Relaxed surfaces of Ca3Ni4Si4 (Immm)

Miller indices refer to the conventional cell with roughly a = 4.0 Å, b = 4.1 Å, c = 22.9 Å. A slab's termination, or an adsorbate's site, needn't be the most stable one. Unless it was free, the lattice is the bulk crystal's, which may come from another functional.

A (013) slab with C added as an adsorbate (1 C, 18 Ca, 24 Ni and 24 Si atoms), relaxed in r2SCAN with the first 34 atoms held:
67
Lattice="7.9544 0 0 1.9886 13.0032 0 0 0 26.348" pbc="T T F"
Ca 3.977 9.708 6.432
Ca 7.954 9.708 6.432
Si 3.977 12.669 6.94
Si 7.954 12.669 6.94
Ni 1.989 11.801 7.329
Ni 5.966 11.801 7.329
Ni 1.989 8.06 7.875
Ni 5.966 8.06 7.875
Si 3.977 7.057 7.999
Si 7.954 7.057 7.999
Ca 3.977 1.872 8.102
Ca 7.954 1.872 8.102
Si 1.989 10.065 8.765
Si 5.966 10.065 8.765
Ni 3.977 4.961 8.888
Ni 7.954 4.961 8.888
Si 1.989 3.97 9.304
Si 5.966 3.97 9.304
Ni 3.977 8.971 9.377
Ni 7.954 8.971 9.377
Ca 3.977 12.056 9.875
Ca 7.954 12.056 9.875
Ca 1.989 6.833 10.411
Ca 5.966 6.833 10.411
Si 1.989 1.958 10.555
Si 5.966 1.958 10.555
Ni 1.989 9.997 11.042
Ni 5.966 9.997 11.042
Ni 3.977 0.997 11.096
Ni 7.954 0.997 11.096
Si 3.977 8.935 11.657
Si 7.954 8.935 11.657
Ca 3.977 3.962 11.924
Ca 7.954 3.962 11.924
Si 2.009 11.979 12.181
Si 6.035 11.975 12.236
Ni 3.966 6.936 12.779
Ni 7.876 6.902 12.789
Ni 7.999 10.917 12.8
Ni 4.019 10.967 12.817
Ca 2.057 0.982 13.242
Si 1.954 6.041 13.302
Ca 6.055 1.102 13.425
Si 5.896 5.894 13.373
Ca 5.981 8.943 13.982
Ca 2.09 8.953 13.994
Ni 2.136 12.012 14.444
Si 1.898 4.015 14.496
Ni 6.224 12.12 14.543
Si 5.77 3.827 14.712
Ni 7.921 3.055 14.998
Si 8.099 10.852 15.084
Si 4.17 11.228 15.145
Ni 3.6 2.75 15.194
C 1.668 2.269 15.441
Ca 7.901 6.126 15.747
Si 0.209 0.976 15.792
Ca 3.961 6.102 15.772
Ni 2.415 0.512 15.88
Ni 8.333 12.814 16.034
Si 4.554 0.951 16.14
Ni 4.075 9.306 16.444
Ni 8.042 9.144 16.545
Si 2.114 8.348 16.904
Si 6.008 8.332 16.875
Ca 2.216 11.284 17.417
Ca 6.163 11.254 17.423

A (013) slab (18 Ca, 24 Ni and 24 Si atoms), relaxed in r2SCAN with the first 34 atoms held:
66
Lattice="7.9544 0 0 1.9886 13.0032 0 0 0 26.348" pbc="T T F"
Ca 3.977 9.708 6.432
Ca 7.954 9.708 6.432
Si 3.977 12.669 6.94
Si 7.954 12.669 6.94
Ni 1.989 11.801 7.329
Ni 5.966 11.801 7.329
Ni 1.989 8.06 7.875
Ni 5.966 8.06 7.875
Si 3.977 7.057 7.999
Si 7.954 7.057 7.999
Ca 3.977 1.872 8.102
Ca 7.954 1.872 8.102
Si 1.989 10.065 8.765
Si 5.966 10.065 8.765
Ni 3.977 4.961 8.888
Ni 7.954 4.961 8.888
Si 1.989 3.97 9.304
Si 5.966 3.97 9.304
Ni 3.977 8.971 9.377
Ni 7.954 8.971 9.377
Ca 3.977 12.056 9.875
Ca 7.954 12.056 9.875
Ca 1.989 6.833 10.411
Ca 5.966 6.833 10.411
Si 1.989 1.958 10.555
Si 5.966 1.958 10.555
Ni 1.989 9.997 11.042
Ni 5.966 9.997 11.042
Ni 3.977 0.997 11.096
Ni 7.954 0.997 11.096
Si 3.977 8.935 11.657
Si 7.954 8.935 11.657
Ca 3.977 3.962 11.924
Ca 7.954 3.962 11.924
Si 1.985 11.989 12.199
Si 5.963 11.989 12.197
Ni 3.978 6.926 12.746
Ni 7.954 6.926 12.744
Ni 3.973 10.931 12.808
Ni 7.95 10.931 12.808
Si 1.989 5.968 13.289
Si 5.966 5.967 13.293
Ca 1.985 1.094 13.445
Ca 5.965 1.095 13.446
Ca 1.986 8.878 13.972
Ca 5.963 8.877 13.973
Si 1.987 3.961 14.545
Ni 1.986 11.964 14.476
Ni 5.963 11.963 14.472
Si 5.964 3.961 14.552
Ni 3.974 2.969 14.972
Ni 7.953 2.969 14.978
Si 3.976 10.866 15.086
Si 7.95 10.864 15.086
Ca 3.975 6.061 15.746
Ca 7.957 6.062 15.747
Si 3.974 0.869 15.855
Si 7.949 0.868 15.862
Ni 3.973 12.872 15.978
Ni 7.95 12.87 15.978
Ni 3.974 9.128 16.513
Ni 7.956 9.129 16.515
Si 1.988 8.257 16.89
Si 5.965 8.283 16.903
Ca 1.985 11.202 17.411
Ca 5.962 11.223 17.415

A (013) slab with CH3 added as an adsorbate (1 C, 18 Ca, 3 H, 24 Ni and 24 Si atoms), relaxed in r2SCAN with the first 34 atoms held:
70
Lattice="7.9544 0 0 1.9886 13.0032 0 0 0 26.348" pbc="T T F"
Ca 3.977 9.708 6.432
Ca 7.954 9.708 6.432
Si 3.977 12.669 6.94
Si 7.954 12.669 6.94
Ni 1.989 11.801 7.329
Ni 5.966 11.801 7.329
Ni 1.989 8.06 7.875
Ni 5.966 8.06 7.875
Si 3.977 7.057 7.999
Si 7.954 7.057 7.999
Ca 3.977 1.872 8.102
Ca 7.954 1.872 8.102
Si 1.989 10.065 8.765
Si 5.966 10.065 8.765
Ni 3.977 4.961 8.888
Ni 7.954 4.961 8.888
Si 1.989 3.97 9.304
Si 5.966 3.97 9.304
Ni 3.977 8.971 9.377
Ni 7.954 8.971 9.377
Ca 3.977 12.056 9.875
Ca 7.954 12.056 9.875
Ca 1.989 6.833 10.411
Ca 5.966 6.833 10.411
Si 1.989 1.958 10.555
Si 5.966 1.958 10.555
Ni 1.989 9.997 11.042
Ni 5.966 9.997 11.042
Ni 3.977 0.997 11.096
Ni 7.954 0.997 11.096
Si 3.977 8.935 11.657
Si 7.954 8.935 11.657
Ca 3.977 3.962 11.924
Ca 7.954 3.962 11.924
Si 1.985 11.99 12.207
Si 5.964 11.991 12.193
Ni 3.976 6.924 12.74
Ni 7.955 6.923 12.743
Ni 3.972 10.932 12.802
Ni 7.953 10.931 12.803
Si 1.989 5.973 13.304
Si 5.965 5.961 13.278
Ca 1.975 1.091 13.443
Ca 5.977 1.092 13.444
Ca 1.987 8.862 14.016
Ca 5.963 8.872 13.96
Si 1.979 3.954 14.54
Ni 1.986 11.917 14.494
Ni 5.964 11.975 14.461
Si 5.973 3.955 14.552
Ni 3.974 2.972 14.963
Ni 7.954 2.959 14.99
Si 4.001 10.863 15.084
Si 7.927 10.86 15.085
Ca 3.996 6.055 15.696
Ca 7.936 6.057 15.698
Si 3.975 0.877 15.848
Si 7.95 0.853 15.86
Ni 3.98 12.868 15.978
Ni 7.945 12.865 15.978
Ni 3.965 9.07 16.463
Ni 7.966 9.068 16.465
Si 5.965 8.345 16.901
Si 1.989 8.186 17.031
H 1.987 5.539 17.37
Ca 1.986 11.169 17.384
Ca 5.964 11.254 17.41
C 1.986 6.469 17.976
H 1.106 6.395 18.622
H 2.863 6.394 18.626

A (017) slab (12 Ca, 16 Ni and 16 Si atoms), relaxed in r2SCAN:
44
Lattice="3.9772 0 0 1.9886 18.4608 0 0 0 24.0681" pbc="T T F"
Ni 3.977 9.491 7.719
Si 1.989 4.063 7.798
Ca 3.977 6.44 8.001
Ni 1.989 15.142 7.999
Ca 1.989 11.958 8.126
Ca 1.989 1.145 8.237
Si 1.989 17.31 8.224
Si 1.989 8.848 8.349
Ni 3.977 3.394 8.549
Si 3.977 14.299 8.564
Ni 3.977 16.596 8.981
Si 1.989 7.394 10.23
Ni 3.977 12.775 10.25
Ni 1.989 18.302 10.237
Si 3.977 2.117 10.467
Ca 3.977 9.743 10.651
Ca 1.989 4.435 10.756
Ca 1.989 15.143 10.833
Ni 3.977 6.691 11.13
Si 1.989 12.133 11.126
Si 3.977 17.517 11.12
Ni 1.989 1.357 11.445
Ni 3.977 2.972 12.623
Si 3.977 5.272 12.948
Si 1.989 10.656 12.942
Ni 3.977 16.098 12.938
Ca 1.989 7.647 13.235
Ca 1.989 18.355 13.312
Ca 3.977 13.047 13.417
Si 1.989 2.211 13.601
Ni 1.989 4.487 13.831
Ni 3.977 10.014 13.818
Si 1.989 15.395 13.838
Ni 3.977 6.193 15.087
Ni 1.989 0.935 15.519
Si 3.977 8.49 15.504
Si 1.989 13.942 15.719
Ca 3.977 3.184 15.832
Si 1.989 5.48 15.844
Ca 1.989 10.832 15.942
Ni 1.989 7.647 16.069
Ca 3.977 16.349 16.067
Si 3.977 0.266 16.27
Ni 3.977 13.298 16.35

A (017) slab with C added as an adsorbate (1 C, 24 Ca, 32 Ni and 32 Si atoms), relaxed in r2SCAN with the first 44 atoms held:
89
Lattice="7.9544 0 0 1.9886 18.4608 0 0 0 24.0681" pbc="T T F"
Si 1.989 4.063 6.548
Si 5.966 4.063 6.548
Ni 3.977 9.491 6.469
Ni 7.954 9.491 6.469
Ni 1.989 15.142 6.749
Ni 5.966 15.142 6.749
Ca 3.977 6.44 6.751
Ca 7.954 6.44 6.751
Ca 1.989 11.958 6.876
Ca 5.966 11.958 6.876
Ca 1.989 1.145 6.987
Ca 5.966 1.145 6.987
Si 1.989 17.31 6.974
Si 5.966 17.31 6.974
Si 1.989 8.848 7.099
Si 5.966 8.848 7.099
Ni 3.977 3.394 7.299
Ni 7.954 3.394 7.299
Si 3.977 14.299 7.314
Si 7.954 14.299 7.314
Ni 3.977 16.596 7.731
Ni 7.954 16.596 7.731
Si 1.989 7.394 8.98
Si 5.966 7.394 8.98
Ni 3.977 12.775 9
Ni 7.954 12.775 9
Ni 1.989 18.302 8.987
Ni 5.966 18.302 8.987
Si 3.977 2.117 9.217
Si 7.954 2.117 9.217
Ca 3.977 9.743 9.401
Ca 7.954 9.743 9.401
Ca 1.989 4.435 9.506
Ca 5.966 4.435 9.506
Ca 1.989 15.143 9.583
Ca 5.966 15.143 9.583
Ni 3.977 6.691 9.88
Ni 7.954 6.691 9.88
Si 1.989 12.133 9.876
Si 5.966 12.133 9.876
Si 3.977 17.517 9.87
Si 7.954 17.517 9.87
Ni 1.989 1.357 10.195
Ni 5.966 1.357 10.195
Ni 3.978 2.978 11.369
Ni 7.954 2.983 11.37
Si 3.977 5.277 11.698
Si 7.955 5.28 11.699
Si 1.989 10.688 11.73
Si 5.966 10.664 11.712
Ni 4.029 16.095 11.7
Ni 7.903 16.094 11.7
Ca 1.989 7.663 11.986
Ca 5.966 7.654 11.987
Ca 1.988 18.422 12.044
Ca 5.966 18.357 12.062
Ca 4.012 13.047 12.164
Ca 7.92 13.048 12.164
Si 1.995 2.218 12.352
Si 5.959 2.22 12.352
Si 1.989 15.53 12.474
Ni 1.989 4.495 12.581
Ni 5.966 4.499 12.584
Ni 3.979 10.016 12.577
Ni 7.953 10.017 12.578
Si 5.966 15.354 12.681
Ni 3.978 6.19 13.835
Ni 7.954 6.191 13.835
Si 1.989 14.095 14.21
Ni 1.987 0.951 14.268
Ni 5.968 0.952 14.268
Si 3.985 8.485 14.254
Si 7.948 8.485 14.253
Ca 3.977 3.199 14.583
Ca 7.955 3.192 14.581
Si 1.988 5.479 14.596
Si 5.967 5.484 14.601
Ca 5.966 10.85 14.716
Si 5.965 13.897 14.655
Ni 1.989 7.643 14.813
Ni 5.966 7.647 14.832
Ca 1.99 10.758 14.769
Ca 4.003 16.385 14.822
Ca 7.929 16.384 14.822
Si 3.978 0.3 15.001
Si 7.954 0.286 15.001
Ni 3.759 13.324 15.258
Ni 8.172 13.325 15.256
C 1.988 13.047 15.746

A (017) slab with C added as an adsorbate (1 C, 24 Ca, 32 Ni and 32 Si atoms), relaxed in r2SCAN with the first 44 atoms held:
89
Lattice="7.9544 0 0 1.9886 18.4608 0 0 0 24.0681" pbc="T T F"
Si 1.989 4.063 6.548
Si 5.966 4.063 6.548
Ni 3.977 9.491 6.469
Ni 7.954 9.491 6.469
Ni 1.989 15.142 6.749
Ni 5.966 15.142 6.749
Ca 3.977 6.44 6.751
Ca 7.954 6.44 6.751
Ca 1.989 11.958 6.876
Ca 5.966 11.958 6.876
Ca 1.989 1.145 6.987
Ca 5.966 1.145 6.987
Si 1.989 17.31 6.974
Si 5.966 17.31 6.974
Si 1.989 8.848 7.099
Si 5.966 8.848 7.099
Ni 3.977 3.394 7.299
Ni 7.954 3.394 7.299
Si 3.977 14.299 7.314
Si 7.954 14.299 7.314
Ni 3.977 16.596 7.731
Ni 7.954 16.596 7.731
Si 1.989 7.394 8.98
Si 5.966 7.394 8.98
Ni 3.977 12.775 9
Ni 7.954 12.775 9
Ni 1.989 18.302 8.987
Ni 5.966 18.302 8.987
Si 3.977 2.117 9.217
Si 7.954 2.117 9.217
Ca 3.977 9.743 9.401
Ca 7.954 9.743 9.401
Ca 1.989 4.435 9.506
Ca 5.966 4.435 9.506
Ca 1.989 15.143 9.583
Ca 5.966 15.143 9.583
Ni 3.977 6.691 9.88
Ni 7.954 6.691 9.88
Si 1.989 12.133 9.876
Si 5.966 12.133 9.876
Si 3.977 17.517 9.87
Si 7.954 17.517 9.87
Ni 1.989 1.357 10.195
Ni 5.966 1.357 10.195
Ni 3.978 2.942 11.367
Ni 7.952 2.981 11.389
Si 3.977 5.256 11.679
Si 1.996 10.635 11.673
Si 5.96 10.634 11.673
Ni 3.978 16.073 11.702
Ni 7.955 16.089 11.705
Si 7.953 5.287 11.752
Ca 1.945 7.662 12.019
Ca 6.012 7.661 12.018
Ca 7.955 13.087 12.006
Ca 3.977 13.019 12.141
Ca 1.993 18.333 12.06
Ca 5.961 18.331 12.066
Si 1.987 2.191 12.36
Si 5.967 2.181 12.363
Ni 3.978 9.934 12.511
Ni 2.01 4.468 12.581
Ni 5.942 4.459 12.577
Si 1.99 15.347 12.616
Si 5.965 15.344 12.615
Ni 7.955 10.25 12.7
Ni 3.98 6.133 13.824
Ni 7.959 6.3 13.897
Si 3.981 8.394 14.202
Ni 1.991 0.888 14.267
Ni 5.964 0.889 14.271
Si 1.888 13.802 14.434
Si 6.068 13.801 14.434
C 7.956 10.632 14.484
Ca 3.978 3.142 14.577
Ca 7.955 3.168 14.564
Si 1.97 5.466 14.582
Si 5.991 5.466 14.573
Si 7.957 8.725 14.599
Ni 7.956 12.487 14.651
Ca 3.978 16.273 14.815
Ca 7.955 16.27 14.811
Ni 1.987 7.643 14.855
Ni 5.975 7.642 14.853
Ca 2.328 10.772 14.866
Ca 5.63 10.772 14.867
Si 3.98 0.214 15.01
Si 7.952 0.229 14.998
Ni 3.978 13.309 15.019

A (017) slab with C added as an adsorbate (1 C, 24 Ca, 32 Ni and 32 Si atoms), relaxed in r2SCAN with the first 44 atoms held:
89
Lattice="7.9544 0 0 1.9886 18.4608 0 0 0 24.0681" pbc="T T F"
Si 1.989 4.063 6.548
Si 5.966 4.063 6.548
Ni 3.977 9.491 6.469
Ni 7.954 9.491 6.469
Ni 1.989 15.142 6.749
Ni 5.966 15.142 6.749
Ca 3.977 6.44 6.751
Ca 7.954 6.44 6.751
Ca 1.989 11.958 6.876
Ca 5.966 11.958 6.876
Ca 1.989 1.145 6.987
Ca 5.966 1.145 6.987
Si 1.989 17.31 6.974
Si 5.966 17.31 6.974
Si 1.989 8.848 7.099
Si 5.966 8.848 7.099
Ni 3.977 3.394 7.299
Ni 7.954 3.394 7.299
Si 3.977 14.299 7.314
Si 7.954 14.299 7.314
Ni 3.977 16.596 7.731
Ni 7.954 16.596 7.731
Si 1.989 7.394 8.98
Si 5.966 7.394 8.98
Ni 3.977 12.775 9
Ni 7.954 12.775 9
Ni 1.989 18.302 8.987
Ni 5.966 18.302 8.987
Si 3.977 2.117 9.217
Si 7.954 2.117 9.217
Ca 3.977 9.743 9.401
Ca 7.954 9.743 9.401
Ca 1.989 4.435 9.506
Ca 5.966 4.435 9.506
Ca 1.989 15.143 9.583
Ca 5.966 15.143 9.583
Ni 3.977 6.691 9.88
Ni 7.954 6.691 9.88
Si 1.989 12.133 9.876
Si 5.966 12.133 9.876
Si 3.977 17.517 9.87
Si 7.954 17.517 9.87
Ni 1.989 1.357 10.195
Ni 5.966 1.357 10.195
Ni 3.977 2.974 11.374
Ni 7.955 2.967 11.369
Si 3.977 5.271 11.692
Si 7.955 5.268 11.69
Si 1.981 10.661 11.719
Si 5.974 10.661 11.719
Ni 3.978 16.131 11.71
Ni 7.955 16.115 11.689
Ca 1.996 7.662 11.983
Ca 5.959 7.663 11.982
Ca 3.977 13.165 12.004
Ca 1.983 18.372 12.066
Ca 5.971 18.373 12.064
Ca 7.954 13.067 12.186
Si 1.989 2.206 12.357
Si 5.966 2.209 12.355
Ni 1.982 4.484 12.579
Ni 5.972 4.488 12.58
Ni 7.954 10.042 12.593
Si 1.978 15.417 12.604
Si 5.977 15.417 12.603
Ni 3.977 10.278 12.783
Ni 3.978 6.176 13.821
Ni 7.954 6.171 13.827
C 3.977 11.545 13.98
Si 3.977 8.46 14.241
Si 7.955 8.459 14.223
Ni 1.988 0.942 14.276
Ni 5.966 0.946 14.28
Si 2.005 14.009 14.517
Si 5.95 14.009 14.516
Ca 3.977 3.181 14.576
Ca 7.955 3.183 14.577
Si 1.995 5.471 14.59
Si 5.96 5.471 14.592
Ni 1.987 7.64 14.811
Ni 5.968 7.64 14.811
Ni 3.977 13.039 14.837
Ca 3.978 16.374 14.828
Ca 7.954 16.382 14.841
Ca 1.83 10.802 14.857
Ca 6.124 10.802 14.857
Si 3.977 0.282 15.015
Si 7.955 0.285 15.018
Ni 7.955 13.343 15.088

A (017) slab (24 Ca, 32 Ni and 32 Si atoms), relaxed in r2SCAN with the first 44 atoms held:
88
Lattice="7.9544 0 0 1.9886 18.4608 0 0 0 24.0681" pbc="T T F"
Si 1.989 4.063 6.548
Si 5.966 4.063 6.548
Ni 3.977 9.491 6.469
Ni 7.954 9.491 6.469
Ni 1.989 15.142 6.749
Ni 5.966 15.142 6.749
Ca 3.977 6.44 6.751
Ca 7.954 6.44 6.751
Ca 1.989 11.958 6.876
Ca 5.966 11.958 6.876
Ca 1.989 1.145 6.987
Ca 5.966 1.145 6.987
Si 1.989 17.31 6.974
Si 5.966 17.31 6.974
Si 1.989 8.848 7.099
Si 5.966 8.848 7.099
Ni 3.977 3.394 7.299
Ni 7.954 3.394 7.299
Si 3.977 14.299 7.314
Si 7.954 14.299 7.314
Ni 3.977 16.596 7.731
Ni 7.954 16.596 7.731
Si 1.989 7.394 8.98
Si 5.966 7.394 8.98
Ni 3.977 12.775 9
Ni 7.954 12.775 9
Ni 1.989 18.302 8.987
Ni 5.966 18.302 8.987
Si 3.977 2.117 9.217
Si 7.954 2.117 9.217
Ca 3.977 9.743 9.401
Ca 7.954 9.743 9.401
Ca 1.989 4.435 9.506
Ca 5.966 4.435 9.506
Ca 1.989 15.143 9.583
Ca 5.966 15.143 9.583
Ni 3.977 6.691 9.88
Ni 7.954 6.691 9.88
Si 1.989 12.133 9.876
Si 5.966 12.133 9.876
Si 3.977 17.517 9.87
Si 7.954 17.517 9.87
Ni 1.989 1.357 10.195
Ni 5.966 1.357 10.195
Ni 3.977 2.966 11.372
Ni 7.955 2.966 11.373
Si 3.977 5.266 11.696
Si 7.954 5.266 11.696
Si 1.989 10.656 11.69
Si 5.966 10.654 11.691
Ni 3.977 16.098 11.688
Ni 7.955 16.096 11.686
Ca 1.989 7.648 11.987
Ca 5.966 7.647 11.987
Ca 1.988 18.351 12.063
Ca 5.967 18.351 12.063
Ca 3.977 13.042 12.167
Ca 7.954 13.042 12.167
Si 1.989 2.201 12.357
Si 5.966 2.199 12.357
Ni 1.988 4.484 12.583
Ni 5.966 4.482 12.58
Ni 3.977 10.011 12.569
Ni 7.954 10.01 12.567
Si 1.988 15.391 12.586
Si 5.966 15.391 12.586
Ni 3.977 6.188 13.833
Ni 7.955 6.188 13.833
Ni 1.989 0.937 14.276
Ni 5.966 0.936 14.276
Si 3.979 8.486 14.255
Si 7.953 8.485 14.255
Si 1.989 13.947 14.473
Si 5.966 13.947 14.473
Ca 3.977 3.186 14.58
Ca 7.955 3.186 14.579
Si 1.989 5.478 14.596
Si 5.966 5.477 14.592
Ca 1.988 10.825 14.69
Ca 5.966 10.825 14.691
Ni 1.989 7.645 14.819
Ni 5.966 7.643 14.821
Ca 3.977 16.36 14.811
Ca 7.955 16.359 14.811
Si 3.977 0.278 15.015
Si 7.955 0.278 15.015
Ni 3.977 13.305 15.114
Ni 7.955 13.305 15.114

A (017) slab with CH3 added as an adsorbate (1 C, 24 Ca, 3 H, 32 Ni and 32 Si atoms), relaxed in r2SCAN with the first 44 atoms held:
92
Lattice="7.9544 0 0 1.9886 18.4608 0 0 0 24.0681" pbc="T T F"
Si 1.989 4.063 6.548
Si 5.966 4.063 6.548
Ni 3.977 9.491 6.469
Ni 7.954 9.491 6.469
Ni 1.989 15.142 6.749
Ni 5.966 15.142 6.749
Ca 3.977 6.44 6.751
Ca 7.954 6.44 6.751
Ca 1.989 11.958 6.876
Ca 5.966 11.958 6.876
Ca 1.989 1.145 6.987
Ca 5.966 1.145 6.987
Si 1.989 17.31 6.974
Si 5.966 17.31 6.974
Si 1.989 8.848 7.099
Si 5.966 8.848 7.099
Ni 3.977 3.394 7.299
Ni 7.954 3.394 7.299
Si 3.977 14.299 7.314
Si 7.954 14.299 7.314
Ni 3.977 16.596 7.731
Ni 7.954 16.596 7.731
Si 1.989 7.394 8.98
Si 5.966 7.394 8.98
Ni 3.977 12.775 9
Ni 7.954 12.775 9
Ni 1.989 18.302 8.987
Ni 5.966 18.302 8.987
Si 3.977 2.117 9.217
Si 7.954 2.117 9.217
Ca 3.977 9.743 9.401
Ca 7.954 9.743 9.401
Ca 1.989 4.435 9.506
Ca 5.966 4.435 9.506
Ca 1.989 15.143 9.583
Ca 5.966 15.143 9.583
Ni 3.977 6.691 9.88
Ni 7.954 6.691 9.88
Si 1.989 12.133 9.876
Si 5.966 12.133 9.876
Si 3.977 17.517 9.87
Si 7.954 17.517 9.87
Ni 1.989 1.357 10.195
Ni 5.966 1.357 10.195
Ni 3.976 2.964 11.373
Ni 7.955 2.969 11.376
Si 3.977 5.263 11.69
Si 7.955 5.268 11.701
Si 1.987 10.662 11.705
Si 5.968 10.662 11.705
Ni 3.977 16.094 11.695
Ni 7.955 16.091 11.678
Ca 1.977 7.649 11.983
Ca 5.978 7.649 11.983
Ca 1.987 18.354 12.059
Ca 5.967 18.354 12.06
Ca 3.977 13.042 12.167
Ca 7.955 13.045 12.178
Si 1.988 2.196 12.358
Si 5.966 2.2 12.356
Ni 3.977 9.978 12.536
Ni 1.99 4.48 12.582
Ni 5.964 4.482 12.582
Ni 7.954 10.039 12.603
Si 1.984 15.391 12.586
Si 5.971 15.391 12.585
Ni 3.977 6.164 13.823
Ni 7.955 6.191 13.838
Si 3.978 8.451 14.216
Ni 1.989 0.923 14.271
Ni 5.965 0.918 14.267
Si 7.956 8.501 14.273
Si 2.057 13.954 14.459
Si 5.898 13.954 14.458
Ca 3.978 3.169 14.58
Ca 7.954 3.174 14.578
Si 1.987 5.47 14.597
Si 5.968 5.471 14.597
Ni 1.989 7.638 14.807
Ni 5.967 7.639 14.806
Ca 2.07 10.841 14.757
Ca 5.886 10.842 14.757
Ca 3.977 16.33 14.813
Ca 7.955 16.332 14.812
Si 3.976 0.259 15.007
Si 7.956 0.263 15.006
Ni 7.955 13.345 15.034
Ni 3.978 13.092 15.225
C 3.975 11.639 16.626
H 3.113 11.023 16.939
H 4.822 10.996 16.928
H 3.992 12.444 17.38

A (017) slab with CH3 added as an adsorbate (1 C, 24 Ca, 3 H, 32 Ni and 32 Si atoms), relaxed in r2SCAN with the first 44 atoms held:
92
Lattice="7.9544 0 0 1.9886 18.4608 0 0 0 24.0681" pbc="T T F"
Si 1.989 4.063 6.548
Si 5.966 4.063 6.548
Ni 3.977 9.491 6.469
Ni 7.954 9.491 6.469
Ni 1.989 15.142 6.749
Ni 5.966 15.142 6.749
Ca 3.977 6.44 6.751
Ca 7.954 6.44 6.751
Ca 1.989 11.958 6.876
Ca 5.966 11.958 6.876
Ca 1.989 1.145 6.987
Ca 5.966 1.145 6.987
Si 1.989 17.31 6.974
Si 5.966 17.31 6.974
Si 1.989 8.848 7.099
Si 5.966 8.848 7.099
Ni 3.977 3.394 7.299
Ni 7.954 3.394 7.299
Si 3.977 14.299 7.314
Si 7.954 14.299 7.314
Ni 3.977 16.596 7.731
Ni 7.954 16.596 7.731
Si 1.989 7.394 8.98
Si 5.966 7.394 8.98
Ni 3.977 12.775 9
Ni 7.954 12.775 9
Ni 1.989 18.302 8.987
Ni 5.966 18.302 8.987
Si 3.977 2.117 9.217
Si 7.954 2.117 9.217
Ca 3.977 9.743 9.401
Ca 7.954 9.743 9.401
Ca 1.989 4.435 9.506
Ca 5.966 4.435 9.506
Ca 1.989 15.143 9.583
Ca 5.966 15.143 9.583
Ni 3.977 6.691 9.88
Ni 7.954 6.691 9.88
Si 1.989 12.133 9.876
Si 5.966 12.133 9.876
Si 3.977 17.517 9.87
Si 7.954 17.517 9.87
Ni 1.989 1.357 10.195
Ni 5.966 1.357 10.195
Ni 7.955 2.948 11.398
Ni 3.978 2.99 11.356
Si 3.977 5.28 11.701
Si 7.954 5.264 11.697
Si 1.988 10.663 11.695
Si 5.966 10.661 11.692
Ni 3.976 16.099 11.686
Ni 7.956 16.099 11.686
Ca 1.986 7.656 11.989
Ca 5.968 7.656 11.988
Ca 1.989 18.363 12.087
Ca 5.966 18.358 12.053
Ca 3.977 13.047 12.164
Ca 7.954 13.047 12.165
Si 2.011 2.221 12.347
Si 5.944 2.22 12.348
Ni 1.989 4.503 12.582
Ni 5.965 4.503 12.583
Ni 3.977 10.015 12.569
Ni 7.954 10.011 12.568
Si 1.989 15.414 12.603
Si 5.966 15.389 12.575
Ni 3.977 6.197 13.838
Ni 7.954 6.193 13.833
Ni 1.989 0.901 14.246
Ni 5.965 0.899 14.247
Si 3.977 8.494 14.259
Si 7.954 8.493 14.26
Si 1.989 13.944 14.468
Si 5.966 13.952 14.478
Ca 3.977 3.203 14.564
Ca 7.954 3.189 14.557
Si 1.987 5.486 14.6
Si 5.966 5.487 14.6
Ca 1.988 10.828 14.691
Ca 5.966 10.829 14.689
Ni 1.988 7.653 14.825
Ni 5.965 7.653 14.824
Ca 4.003 16.35 14.764
Ca 7.929 16.35 14.765
Si 3.976 0.325 14.989
Si 7.955 0.298 15.101
Ni 3.978 13.312 15.116
Ni 7.954 13.312 15.117
H 1.994 16.437 16.435
C 1.994 17.529 16.632
H 2.873 17.717 17.254
H 9.077 17.716 17.264
